Relaxed structures: P63/mmc K3As(0001) on Fd-3m Si(111)

4 cells of K3As(0001) on 9 of Si(111), with [1-210] along [10-1]; the film is strained by +0.1% and +0.1% in the plane and −0.1% along its normal. The learned potential PET-MAD placed the film on the substrate, for up to three pairs of terminations. DFT then relaxed up to 6 Å on each side of the interface, with the rest of the substrate held and the rest of the film rigid, and the same atoms of each slab alone.

The interface (20 As, 9 H, 60 K and 144 Si atoms), relaxed in r2SCAN+rVV10:
233
Lattice="11.5209 0 0 -5.7604 9.9774 0 0 0 64" pbc="T T F"
H 0.012 0.006 6.54
H 3.852 0.006 6.54
H 7.692 0.006 6.54
H -1.909 3.332 6.54
H 1.932 3.332 6.54
H 5.772 3.332 6.54
H -3.829 6.657 6.54
H 0.012 6.657 6.54
H 3.852 6.657 6.54
Si 0.009 0.004 8.033
Si 3.849 0.004 8.033
Si 7.689 0.004 8.033
Si -1.911 3.33 8.033
Si 1.929 3.33 8.033
Si 5.769 3.33 8.033
Si -3.832 6.656 8.033
Si 0.009 6.656 8.033
Si 3.849 6.656 8.033
Si 1.928 1.111 8.79
Si 5.768 1.111 8.79
Si 9.608 1.111 8.79
Si 0.008 4.437 8.79
Si 3.848 4.437 8.79
Si 7.688 4.437 8.79
Si -1.912 7.763 8.79
Si 1.928 7.763 8.79
Si 5.768 7.763 8.79
Si 1.929 1.112 11.139
Si 5.77 1.112 11.139
Si 9.61 1.112 11.139
Si 0.009 4.438 11.139
Si 3.85 4.438 11.139
Si 7.69 4.438 11.139
Si -1.911 7.764 11.139
Si 1.929 7.764 11.139
Si 5.77 7.764 11.139
Si 0.01 2.22 11.918
Si 3.85 2.22 11.918
Si 7.69 2.22 11.918
Si -1.91 5.546 11.918
Si 1.93 5.546 11.918
Si 5.77 5.546 11.918
Si -3.831 8.872 11.918
Si 0.01 8.872 11.918
Si 3.85 8.872 11.918
Si 0 2.217 14.265
Si 3.84 2.217 14.265
Si 7.681 2.217 14.265
Si -1.92 5.543 14.265
Si 1.92 5.543 14.265
Si 5.76 5.543 14.265
Si -3.84 8.869 14.265
Si 0 8.869 14.265
Si 3.84 8.869 14.265
Si 0 0 15.049
Si 3.84 0 15.049
Si 7.681 0 15.049
Si -1.92 3.326 15.049
Si 1.92 3.326 15.049
Si 5.76 3.326 15.049
Si -3.84 6.652 15.049
Si 0 6.652 15.049
Si 3.84 6.652 15.049
Si 0 0 17.4
Si 3.84 0 17.4
Si 7.681 0 17.4
Si -1.92 3.326 17.4
Si 1.92 3.326 17.4
Si 5.76 3.326 17.4
Si -3.84 6.652 17.4
Si 0 6.652 17.4
Si 3.84 6.652 17.4
Si 1.92 1.109 18.184
Si 5.76 1.109 18.184
Si 9.601 1.109 18.184
Si 0 4.434 18.184
Si 3.84 4.434 18.184
Si 7.681 4.434 18.184
Si -1.92 7.76 18.184
Si 1.92 7.76 18.184
Si 5.76 7.76 18.184
Si 1.92 1.109 20.536
Si 5.76 1.109 20.536
Si 9.601 1.109 20.536
Si 0 4.434 20.536
Si 3.84 4.434 20.536
Si 7.681 4.434 20.536
Si -1.92 7.76 20.536
Si 1.92 7.76 20.536
Si 5.76 7.76 20.536
Si 0 2.217 21.32
Si 3.84 2.217 21.32
Si 7.681 2.217 21.32
Si -1.92 5.543 21.32
Si 1.92 5.543 21.32
Si 5.76 5.543 21.32
Si -3.84 8.869 21.32
Si 0 8.869 21.32
Si 3.84 8.869 21.32
Si 0 2.217 23.672
Si 3.84 2.217 23.672
Si 7.681 2.217 23.672
Si -1.92 5.543 23.672
Si 1.92 5.543 23.672
Si 5.76 5.543 23.672
Si -3.84 8.869 23.672
Si 0 8.869 23.672
Si 3.84 8.869 23.672
Si 0 0 24.456
Si 3.84 0 24.456
Si 7.681 0 24.456
Si -1.92 3.326 24.456
Si 1.92 3.326 24.456
Si 5.76 3.326 24.456
Si -3.84 6.652 24.456
Si 0 6.652 24.456
Si 3.84 6.652 24.456
Si 1.934 3.316 26.806
Si 5.76 3.285 26.836
Si 9.589 3.318 26.806
Si -3.833 6.653 26.824
Si 0 6.683 26.805
Si 3.835 6.654 26.823
Si 5.761 9.948 26.809
Si -1.904 9.967 26.822
Si 1.907 9.969 26.821
Si 0.002 4.45 27.497
Si 1.918 1.093 27.557
Si 9.604 1.096 27.558
Si 3.844 4.43 27.581
Si 7.674 4.427 27.581
Si 5.76 7.742 27.613
Si -1.919 7.76 27.631
Si 1.917 7.76 27.627
Si 5.762 1.078 27.694
Si 1.927 1.033 29.924
Si 9.589 1.034 29.93
Si -0.006 4.449 29.863
Si 3.902 4.401 29.949
Si 7.615 4.406 29.948
Si 5.758 7.738 29.966
Si -1.911 7.793 30.011
Si 1.911 7.802 30.007
Si 5.757 0.973 30.124
Si -0.002 2.224 30.433
Si -1.944 5.52 30.492
Si 1.937 5.524 30.458
Si 3.811 2.173 30.637
Si 7.7 2.176 30.647
Si 5.755 5.548 30.818
Si -3.859 8.841 30.786
Si 3.856 8.842 30.797
Si -0.002 8.713 31.088
K 0.003 0.488 32.996
K 5.755 3.154 33.038
K -3.573 6.533 33.099
K 3.54 6.525 33.092
K -0.009 4.616 33.437
As 0.001 8.21 33.432
K 3.219 0.332 33.606
K 8.309 0.327 33.621
As 2.949 3.437 35.028
As 8.55 3.442 35.021
As 5.739 8.215 35.164
K 5.746 5.051 35.885
K -2.713 6.76 36.334
K 2.686 6.761 36.327
K 5.75 1.576 36.369
K -0.009 1.751 36.374
K 2.87 3.377 38.248
K 8.63 3.377 38.248
K -0.011 8.365 38.248
K 5.75 8.365 38.248
K 2.87 0.051 39.955
K 8.63 0.051 39.955
As -0.011 1.714 39.955
As 5.75 1.714 39.955
K -0.011 5.04 39.955
K 5.75 5.04 39.955
As -2.891 6.702 39.955
As 2.87 6.702 39.955
K 2.87 3.377 41.663
K 8.63 3.377 41.663
K -0.011 8.365 41.663
K 5.75 8.365 41.663
K -0.011 1.714 43.328
K 5.75 1.714 43.328
K -2.891 6.702 43.328
K 2.87 6.702 43.328
K 2.87 0.051 45.036
K 8.63 0.051 45.036
As 2.87 3.377 45.036
As 8.63 3.377 45.036
K -0.011 5.04 45.036
K 5.75 5.04 45.036
As -0.011 8.365 45.036
As 5.75 8.365 45.036
K -0.011 1.714 46.744
K 5.75 1.714 46.744
K -2.891 6.702 46.744
K 2.87 6.702 46.744
K 2.87 3.377 48.409
K 8.63 3.377 48.409
K -0.011 8.365 48.409
K 5.75 8.365 48.409
K 2.87 0.051 50.117
K 8.63 0.051 50.117
As -0.011 1.714 50.117
As 5.75 1.714 50.117
K -0.011 5.04 50.117
K 5.75 5.04 50.117
As -2.891 6.702 50.117
As 2.87 6.702 50.117
K 2.87 3.377 51.824
K 8.63 3.377 51.824
K -0.011 8.365 51.824
K 5.75 8.365 51.824
K -0.011 1.712 53.509
K 5.75 1.712 53.509
K -2.891 6.701 53.509
K 2.869 6.701 53.509
K 2.872 0.057 55.249
K 8.632 0.057 55.249
K -0.009 5.046 55.249
K 5.752 5.046 55.249
As 2.872 3.369 55.256
As 8.632 3.369 55.256
As -0.008 8.357 55.256
As 5.752 8.357 55.256
K -0.012 1.722 57.006
K 5.749 1.722 57.006
K -2.892 6.711 57.006
K 2.868 6.711 57.006

The strained slab of P63/mmc K3As(0001) alone (20 As and 60 K atoms), relaxed in r2SCAN+rVV10:
80
Lattice="11.5209 0 0 -5.7604 9.9774 0 0 0 38.4" pbc="T T F"
K 5.737 2.13 7.244
K -3.342 6.302 7.241
K 3.334 6.27 7.236
K 0.02 1.688 7.258
K -2.828 9.864 8.744
K 2.812 9.856 8.654
K -0.003 5.008 8.824
As 2.898 3.27 8.977
As 8.604 3.266 8.981
As 5.748 8.183 8.992
As -0.014 8.256 9.123
K 5.751 4.9 9.787
K 5.801 1.376 10.706
K -0.028 1.548 10.716
K -2.737 6.7 10.711
K 2.734 6.726 10.707
K 2.875 3.248 12.406
K 8.636 3.248 12.406
K -0.005 8.237 12.406
K 5.756 8.237 12.406
As -0.005 1.585 14.113
As 5.756 1.585 14.113
K -0.005 4.911 14.113
K 5.756 4.911 14.113
As -2.885 6.574 14.113
As 2.875 6.574 14.113
K -2.885 9.9 14.113
K 2.875 9.9 14.113
K 2.875 3.248 15.821
K 8.636 3.248 15.821
K -0.005 8.237 15.821
K 5.756 8.237 15.821
K -0.005 1.585 17.486
K 5.756 1.585 17.486
K -2.885 6.574 17.486
K 2.875 6.574 17.486
As 2.875 3.248 19.194
As 8.636 3.248 19.194
K -0.005 4.911 19.194
K 5.756 4.911 19.194
As -0.005 8.237 19.194
As 5.756 8.237 19.194
K -2.885 9.9 19.194
K 2.875 9.9 19.194
K -0.005 1.585 20.902
K 5.756 1.585 20.902
K -2.885 6.574 20.902
K 2.875 6.574 20.902
K 2.875 3.248 22.567
K 8.636 3.248 22.567
K -0.005 8.237 22.567
K 5.756 8.237 22.567
As -0.005 1.585 24.275
As 5.756 1.585 24.275
K -0.005 4.911 24.275
K 5.756 4.911 24.275
As -2.885 6.574 24.275
As 2.875 6.574 24.275
K -2.885 9.9 24.275
K 2.875 9.9 24.275
K 2.875 3.248 25.983
K 8.636 3.248 25.983
K -0.005 8.237 25.983
K 5.756 8.237 25.983
K -0.005 1.584 27.667
K 5.755 1.584 27.667
K -2.885 6.573 27.667
K 2.875 6.573 27.667
As 2.877 3.24 29.414
As 8.638 3.24 29.414
K -0.003 4.917 29.407
K 5.757 4.917 29.407
As -0.003 8.229 29.414
As 5.758 8.229 29.414
K -2.883 9.906 29.407
K 2.877 9.906 29.407
K -0.006 1.594 31.164
K 5.754 1.594 31.164
K -2.886 6.582 31.164
K 2.874 6.582 31.164
